Relaxed structures: Pnma TiSi(110) on P-4m2 InGaAs2(100) [zincblende (110)]

2 cells of TiSi(110) on 3 of InGaAs2(100), with [1-10] along [011]; the film is strained by +2.0% and −3.0% in the plane and +0.3% along its normal. The learned potential PET-MAD placed the film on the substrate, for up to three pairs of terminations. DFT then relaxed up to 6 Å on each side of the interface, with the rest of the substrate held and the rest of the film rigid, and the same atoms of each slab alone.

The interface (36 As, 18 Ga, 18 In, 32 Si and 32 Ti atoms), relaxed in r2SCAN+rVV10:
136
Lattice="4.1287 5.929 0 -8.2574 5.929 0 0 0 50.4" pbc="T T F"
As -2.07 4.101 6.86
As 2.058 4.101 6.86
As -2.07 10.031 6.86
In -4.135 5.509 7.498
In -0.006 5.509 7.498
In -4.135 11.438 7.498
As 0 1.605 9.107
Ga -2.063 2.978 9.06
Ga 2.066 2.978 9.06
As -4.128 7.534 9.107
As 0 7.534 9.107
Ga -2.063 8.907 9.06
As -2.064 4.307 11.175
As 2.065 4.307 11.175
In -4.128 5.923 11.199
In 0.001 5.923 11.199
As -2.064 10.236 11.175
In -4.128 11.852 11.199
As 0 1.602 13.248
Ga -2.064 2.965 13.248
Ga 2.064 2.965 13.248
As -4.129 7.531 13.248
As 0 7.531 13.248
Ga -2.064 8.893 13.248
In 0 0 15.312
As -2.064 4.327 15.312
As 2.064 4.327 15.312
In -4.129 5.929 15.312
In 0 5.929 15.312
As -2.064 10.256 15.312
As 0 1.602 17.377
Ga -2.064 2.965 17.377
Ga 2.064 2.965 17.377
As -4.129 7.531 17.377
As 0 7.531 17.377
Ga -2.064 8.893 17.377
In 0 0 19.441
As -2.064 4.327 19.441
As 2.064 4.327 19.441
In -4.129 5.929 19.441
In 0 5.929 19.441
As -2.064 10.256 19.441
As 0 1.602 21.505
Ga -2.064 2.965 21.505
Ga 2.064 2.965 21.505
As -4.129 7.531 21.505
As 0 7.531 21.505
Ga -2.064 8.893 21.505
In 0 0 23.57
As -2.064 4.327 23.57
As 2.064 4.327 23.57
In -4.129 5.929 23.57
In 0 5.929 23.57
As -2.064 10.256 23.57
Ga -2.085 2.901 25.54
Ga -6.192 8.887 25.64
Ga -2.063 8.91 25.625
As -0.007 1.576 25.65
As -4.128 7.543 25.673
As -0.016 7.499 25.654
As -2.162 4.464 27.415
In 0.076 5.792 27.649
As -2.041 10.306 27.647
In 4.061 5.877 27.714
As 2.087 4.162 27.811
In -4.174 6.142 27.915
Ga -2.333 3.148 29.366
As -0.156 1.772 29.697
As 0.064 7.282 29.789
Ga -1.523 9.198 29.787
Ga 1.971 3.105 30.167
As -4.569 6.918 30.542
Si -4.178 11.783 31.225
Si -3.507 4.244 31.261
Ti -1.984 1.923 31.684
Ti -5.937 4.949 31.747
Ti -4.469 9.292 32.047
Ti -0.295 6.404 32.168
Si 2.039 5.411 32.314
Si -1.965 8.437 32.365
Si -1.654 4.396 32.694
Si -5.979 7.391 32.718
Ti -3.39 6.423 33.049
Ti 0.728 3.464 33.164
Ti 0.187 0.474 33.722
Ti -3.942 3.432 33.65
Si -1.4 2.47 34.066
Si -5.527 5.497 34.11
Si 2.982 4.36 34.303
Si -1.156 7.346 34.347
Ti 1.272 6.449 34.724
Ti -2.859 9.42 34.708
Ti -1.373 4.95 35.211
Ti -5.489 7.921 35.229
Si 1.04 4.076 35.638
Si -3.1 7.03 35.621
Si -2.798 2.983 35.92
Si -6.931 5.964 35.944
Ti -0.277 2.033 36.332
Ti -4.4 4.989 36.335
Ti 3.308 4.951 36.823
Ti -0.821 7.915 36.823
Si 1.704 6.955 37.228
Si -2.424 9.92 37.228
Si 2.001 2.913 37.51
Si -2.127 5.878 37.51
Ti 0.277 5.009 37.923
Ti -3.852 7.974 37.923
Ti -2.36 3.507 38.383
Ti -6.489 6.471 38.383
Si 0.035 2.647 38.796
Si -4.094 5.611 38.796
Si 0.319 7.511 39.072
Si -3.81 10.475 39.072
Ti 2.861 6.549 39.515
Ti -1.268 9.513 39.515
Ti 2.316 3.546 39.998
Ti -1.813 6.51 39.998
Si 0.686 5.572 40.362
Si -3.443 8.536 40.362
Si 1.002 1.503 40.65
Si -3.126 4.468 40.65
Ti -0.716 3.607 41.053
Ti -4.845 6.572 41.053
Ti 0.828 8.038 41.488
Ti -3.301 11.003 41.488
Si -0.869 1.213 42.118
Si -4.998 4.178 42.118
Si -0.511 6.14 42.444
Si -4.639 9.105 42.444
Ti 1.889 5.069 42.49
Ti -2.239 8.034 42.49
Ti 1.393 2.201 43.01
Ti -2.736 5.165 43.01
Si -0.374 4.092 43.595
Si -4.503 7.056 43.595

The strained slab of Pnma TiSi(110) alone (32 Si and 32 Ti atoms), relaxed in r2SCAN+rVV10:
64
Lattice="4.1287 5.929 0 -8.2574 5.929 0 0 0 25.6" pbc="T T F"
Si 4.033 5.91 6.558
Si -0.096 8.874 6.558
Ti -1.867 1.896 7.137
Ti -5.995 4.86 7.137
Ti -0.294 6.413 7.647
Ti -4.422 9.378 7.647
Si 2.041 5.385 7.693
Si -2.088 8.349 7.693
Si -1.76 4.403 8.019
Si -5.889 7.368 8.019
Ti 0.731 3.464 8.638
Ti -3.397 6.428 8.638
Ti 0.174 0.507 9.09
Ti -3.955 3.471 9.09
Si -1.417 2.525 9.494
Si -5.545 5.489 9.494
Si 2.973 4.412 9.782
Si -1.155 7.376 9.782
Ti 1.272 6.482 10.149
Ti -2.857 9.446 10.149
Ti -1.361 4.975 10.627
Ti -5.49 7.939 10.627
Si 1.038 4.104 11.085
Si -3.09 7.068 11.085
Si -2.801 3.013 11.347
Si -6.93 5.978 11.347
Ti -0.269 2.052 11.749
Ti -4.398 5.016 11.749
Ti 3.318 4.972 12.254
Ti -0.811 7.937 12.254
Si 1.714 6.977 12.659
Si -2.414 9.941 12.659
Si 2.011 2.935 12.941
Si -2.117 5.899 12.941
Ti 0.287 5.03 13.354
Ti -3.842 7.995 13.354
Ti -2.35 3.528 13.814
Ti -6.479 6.492 13.814
Si 0.045 2.668 14.227
Si -4.084 5.632 14.227
Si 0.329 7.532 14.503
Si -3.8 10.496 14.503
Ti 2.871 6.57 14.946
Ti -1.258 9.535 14.946
Ti 2.326 3.567 15.429
Ti -1.803 6.531 15.429
Si 0.696 5.593 15.793
Si -3.433 8.558 15.793
Si 1.012 1.524 16.081
Si -3.116 4.489 16.081
Ti -0.706 3.629 16.484
Ti -4.835 6.593 16.484
Ti 0.838 8.059 16.919
Ti -3.291 11.024 16.919
Si -0.859 1.235 17.549
Si -4.987 4.199 17.549
Ti 1.899 5.091 17.921
Si -0.501 6.162 17.874
Ti -2.229 8.055 17.921
Si -4.629 9.126 17.874
Ti 1.403 2.222 18.441
Ti -2.726 5.186 18.441
Si -0.364 4.113 19.026
Si -4.493 7.078 19.026

The interface (36 As, 18 Ga, 18 In, 32 Si and 32 Ti atoms), relaxed in r2SCAN+rVV10:
136
Lattice="4.1287 5.929 0 -8.2574 5.929 0 0 0 50.4" pbc="T T F"
As -0.004 1.472 6.81
As -4.133 7.401 6.81
As -0.004 7.401 6.81
Ga -2.068 2.571 7.579
Ga -6.197 8.5 7.579
Ga -2.068 8.5 7.579
In 0.001 0.029 9.045
In -4.128 5.958 9.045
In 0.001 5.958 9.045
As -2.065 4.346 9.24
As 2.063 4.346 9.24
As -2.065 10.274 9.24
As 0.002 1.565 11.216
As -4.127 7.494 11.216
As 0.002 7.494 11.216
Ga -2.063 2.944 11.281
Ga -6.191 8.873 11.281
Ga -2.063 8.873 11.281
In 0 0 13.317
As -2.064 4.327 13.317
As 2.064 4.327 13.317
In -4.129 5.929 13.317
In 0 5.929 13.317
As -2.064 10.256 13.317
As 0 1.602 15.381
Ga -2.064 2.965 15.381
Ga 2.064 2.965 15.381
As -4.129 7.531 15.381
As 0 7.531 15.381
Ga -2.064 8.893 15.381
In 0 0 17.446
As -2.064 4.327 17.446
As 2.064 4.327 17.446
In -4.129 5.929 17.446
In 0 5.929 17.446
As -2.064 10.256 17.446
As 0 1.602 19.51
Ga -2.064 2.965 19.51
Ga 2.064 2.965 19.51
As -4.129 7.531 19.51
As 0 7.531 19.51
Ga -2.064 8.893 19.51
In 0 0 21.574
As -2.064 4.327 21.574
As 2.064 4.327 21.574
In -4.129 5.929 21.574
In 0 5.929 21.574
As -2.064 10.256 21.574
As 0 1.602 23.639
Ga -2.064 2.965 23.639
Ga 2.064 2.965 23.639
As -4.129 7.531 23.639
As 0 7.531 23.639
Ga -2.064 8.893 23.639
As -6.097 4.405 25.637
As -2.064 4.437 25.633
As 2.092 4.316 25.681
In -8.209 5.9 25.689
In 0.049 5.925 25.695
In -4.1 6.127 25.841
Ga -1.91 2.944 27.532
As 0.08 7.686 27.649
Ga -6.134 8.812 27.675
As 0.059 1.492 27.819
Ga -1.763 9.365 27.911
As -3.936 7.721 27.972
In -4.845 5.62 29.539
As 1.812 4.36 29.673
As -1.989 3.709 29.908
In 3.994 5.988 30.115
In 0.286 6.91 30.091
As -2.524 9.441 30.934
Si -2.134 5.756 31.137
Si -6.223 8.544 31.307
Ti 0.081 4.517 31.676
Ti -3.931 7.479 31.75
Ti -6.531 5.985 32.171
Ti -2.426 3.033 32.253
Si -0.03 2.114 32.43
Si -4.105 5.059 32.522
Si 0.252 6.993 32.766
Si -3.972 9.988 32.761
Ti 2.768 6.099 33.285
Ti -1.359 9.014 33.252
Ti -1.897 6.002 33.732
Ti -6.032 8.998 33.808
Si 0.641 5.063 34.107
Si -3.497 8.044 34.154
Si -7.346 6.958 34.399
Si -3.216 3.995 34.464
Ti -0.786 3.117 34.83
Ti -4.944 6.071 34.826
Ti 0.704 7.529 35.3
Ti -3.432 10.507 35.291
Si -1.024 0.744 35.738
Si -1.042 9.624 35.742
Si -0.73 5.574 35.999
Si -4.864 8.55 36.021
Ti 1.782 4.628 36.408
Ti -2.343 7.573 36.417
Ti -2.884 4.578 36.915
Ti -7.012 7.542 36.915
Si -0.358 3.618 37.32
Si -4.487 6.582 37.32
Si -0.061 8.469 37.602
Si -4.19 11.434 37.602
Ti -1.786 1.671 38.015
Ti -5.915 4.636 38.015
Ti -0.294 6.098 38.475
Ti -4.423 9.063 38.475
Si 2.101 5.238 38.888
Si -2.028 8.203 38.888
Si -1.744 4.173 39.164
Si -5.873 7.137 39.164
Ti 0.798 3.211 39.607
Ti -3.33 6.176 39.607
Ti -3.876 3.172 40.09
Ti -8.004 6.137 40.09
Si -1.377 2.234 40.454
Si -5.505 5.199 40.454
Si -1.06 7.059 40.742
Si -5.189 10.024 40.742
Ti 1.35 6.199 41.145
Ti -2.779 9.163 41.145
Ti -1.235 4.7 41.58
Ti -5.364 7.665 41.58
Si 1.197 3.805 42.21
Si -2.932 6.769 42.21
Si -2.573 2.803 42.535
Si -6.702 5.767 42.535
Ti -0.173 1.732 42.581
Ti -4.302 4.696 42.581
Ti -0.67 7.756 43.101
Ti -4.799 10.721 43.101
Si 1.692 6.683 43.687
Si -2.437 9.648 43.687

The interface (36 As, 18 Ga, 18 In, 32 Si and 32 Ti atoms), relaxed in r2SCAN+rVV10:
136
Lattice="4.1287 5.929 0 -8.2574 5.929 0 0 0 50.4" pbc="T T F"
As -2.07 4.101 7.01
As 2.058 4.101 7.01
As -2.07 10.031 7.01
In -4.135 5.509 7.648
In -0.006 5.509 7.648
In -4.135 11.438 7.648
Ga -2.063 2.978 9.21
Ga 2.066 2.978 9.21
Ga -2.063 8.907 9.21
As 0 1.605 9.256
As -4.128 7.534 9.256
As 0 7.534 9.256
As -2.064 4.307 11.325
As 2.065 4.307 11.325
In -4.128 5.923 11.348
In 0.001 5.923 11.348
As -2.064 10.236 11.325
In -4.128 11.852 11.348
As 0 1.602 13.398
Ga -2.064 2.965 13.398
Ga 2.064 2.965 13.398
As -4.129 7.531 13.398
As 0 7.531 13.398
Ga -2.064 8.893 13.398
In 0 0 15.462
As -2.064 4.327 15.462
As 2.064 4.327 15.462
In -4.129 5.929 15.462
In 0 5.929 15.462
As -2.064 10.256 15.462
As 0 1.602 17.526
Ga -2.064 2.965 17.526
Ga 2.064 2.965 17.526
As -4.129 7.531 17.526
As 0 7.531 17.526
Ga -2.064 8.893 17.526
In 0 0 19.591
As -2.064 4.327 19.591
As 2.064 4.327 19.591
In -4.129 5.929 19.591
In 0 5.929 19.591
As -2.064 10.256 19.591
As 0 1.602 21.655
Ga -2.064 2.965 21.655
Ga 2.064 2.965 21.655
As -4.129 7.531 21.655
As 0 7.531 21.655
Ga -2.064 8.893 21.655
In 0 0 23.719
As -2.064 4.327 23.719
As 2.064 4.327 23.719
In -4.129 5.929 23.719
In 0 5.929 23.719
As -2.064 10.256 23.719
Ga -2.057 2.952 25.734
As -0.026 1.553 25.783
Ga 2.008 2.941 25.761
As -4.172 7.522 25.809
Ga -2.072 8.85 25.761
As 0.016 7.516 25.851
As -2.006 4.462 27.655
In -4.125 11.6 27.682
As 1.922 4.312 27.833
As -2.016 10.14 27.842
In -4.144 5.916 27.889
In 0.004 6.118 28.102
As -0.257 1.459 29.61
Ga -2.032 3.138 29.674
Ga -6.283 8.689 29.711
As -4.248 7.363 30.045
Ga -2.303 8.911 29.989
As -0.326 7.463 30.431
Ti -3.372 3.659 31.747
Ti -7.366 6.813 31.755
Si -5.863 4.623 31.859
Si -1.607 1.647 31.991
Si -1.861 5.678 32.034
Si -5.899 8.792 32.172
Ti -4.364 6.631 32.611
Ti -0.272 3.719 32.743
Ti 0.284 6.755 33.031
Ti -3.795 9.684 33.242
Si 1.956 4.822 33.369
Si -2.2 7.682 33.393
Si -2.495 2.786 33.897
Si -6.598 5.772 33.86
Ti -4.9 3.698 34.224
Ti -0.729 0.745 34.252
Ti -2.255 5.196 34.698
Ti -6.425 8.178 34.706
Si -4.655 6.078 35.12
Si -0.544 3.122 35.166
Si -0.858 7.169 35.364
Si -5.019 10.139 35.4
Ti 0.756 5.167 35.789
Ti -3.366 8.127 35.779
Ti -2.829 2.219 36.327
Ti -6.963 5.185 36.296
Si 2.905 6.16 36.703
Si -1.216 9.116 36.694
Si -1.517 4.272 37.003
Si -5.635 7.227 36.99
Ti 0.22 2.189 37.406
Ti -3.909 5.154 37.406
Ti -1.276 6.65 37.888
Ti -5.405 9.615 37.888
Si 0.449 4.553 38.302
Si -3.68 7.518 38.302
Si 0.164 8.591 38.566
Si -3.965 11.556 38.566
Ti 1.763 6.598 38.946
Ti -2.365 9.563 38.946
Ti -1.836 3.649 39.494
Ti -5.964 6.613 39.494
Si -0.2 1.632 39.879
Si -4.328 4.597 39.879
Si -0.557 5.69 40.118
Si -4.685 8.655 40.118
Ti 1.191 3.582 40.578
Ti -2.938 6.546 40.578
Ti -0.316 8.054 41.014
Ti -4.445 11.018 41.014
Si 1.404 5.991 41.384
Si -2.724 8.955 41.384
Si -3.068 4.022 41.956
Si -7.197 6.987 41.956
Ti -1.394 2.07 42.06
Ti -5.523 5.035 42.06
Ti -0.827 5.072 42.534
Ti -4.956 8.037 42.534
Si 0.749 3.054 43.172
Si -3.38 6.019 43.172
Ti 2.292 4.984 43.438
Si 0.64 7.045 43.381
Ti -1.837 7.949 43.438
Si -3.489 10.009 43.381

The strained slab of Pnma TiSi(110) alone (32 Si and 32 Ti atoms), relaxed in r2SCAN+rVV10:
64
Lattice="4.1287 5.929 0 -8.2574 5.929 0 0 0 25.6" pbc="T T F"
Si -1.783 1.684 7.03
Ti -3.425 3.74 6.975
Si -5.911 4.649 7.03
Ti -7.553 6.705 6.975
Si -1.865 5.649 7.259
Si -5.994 8.614 7.259
Ti -0.307 3.647 7.872
Ti -4.436 6.612 7.872
Ti 0.28 6.648 8.351
Ti -3.848 9.612 8.351
Si 1.944 4.689 8.467
Si -2.185 7.654 8.467
Si -2.525 2.735 9.037
Si -6.654 5.699 9.037
Ti -0.797 0.682 9.378
Ti -4.926 3.647 9.378
Ti -2.324 5.138 9.863
Ti -6.452 8.102 9.863
Si -0.58 3.058 10.312
Si -4.708 6.022 10.312
Si -0.929 7.109 10.544
Si -5.058 10.073 10.544
Ti 0.714 5.106 10.938
Ti -3.414 8.07 10.938
Ti -2.879 2.151 11.468
Ti -7.008 5.116 11.468
Si 2.863 6.092 11.849
Si -1.266 9.056 11.849
Si -1.561 4.202 12.156
Si -5.689 7.166 12.156
Ti 0.173 2.118 12.562
Ti -3.955 5.083 12.562
Ti -1.323 6.579 13.045
Ti -5.451 9.544 13.045
Si 0.402 4.482 13.459
Si -3.726 7.447 13.459
Si 0.117 8.52 13.723
Si -4.012 11.484 13.723
Ti 1.717 6.527 14.102
Ti -2.412 9.492 14.102
Ti -1.882 3.578 14.65
Ti -6.011 6.542 14.65
Si -0.246 1.561 15.036
Si -4.375 4.526 15.036
Si -0.603 5.619 15.275
Si -4.732 8.584 15.275
Ti 1.145 3.51 15.735
Ti -2.984 6.475 15.735
Ti -0.362 7.983 16.17
Ti -4.491 10.947 16.17
Si 1.358 5.92 16.54
Si -2.771 8.884 16.54
Si -3.115 3.951 17.113
Si -7.244 6.916 17.113
Ti -1.44 1.999 17.216
Ti -5.569 4.964 17.216
Ti -0.874 5.001 17.691
Ti -5.002 7.965 17.691
Si 0.702 2.983 18.328
Si -3.427 5.948 18.328
Si 0.593 6.973 18.537
Si -3.535 9.938 18.537
Ti 2.245 4.913 18.594
Ti -1.884 7.878 18.594
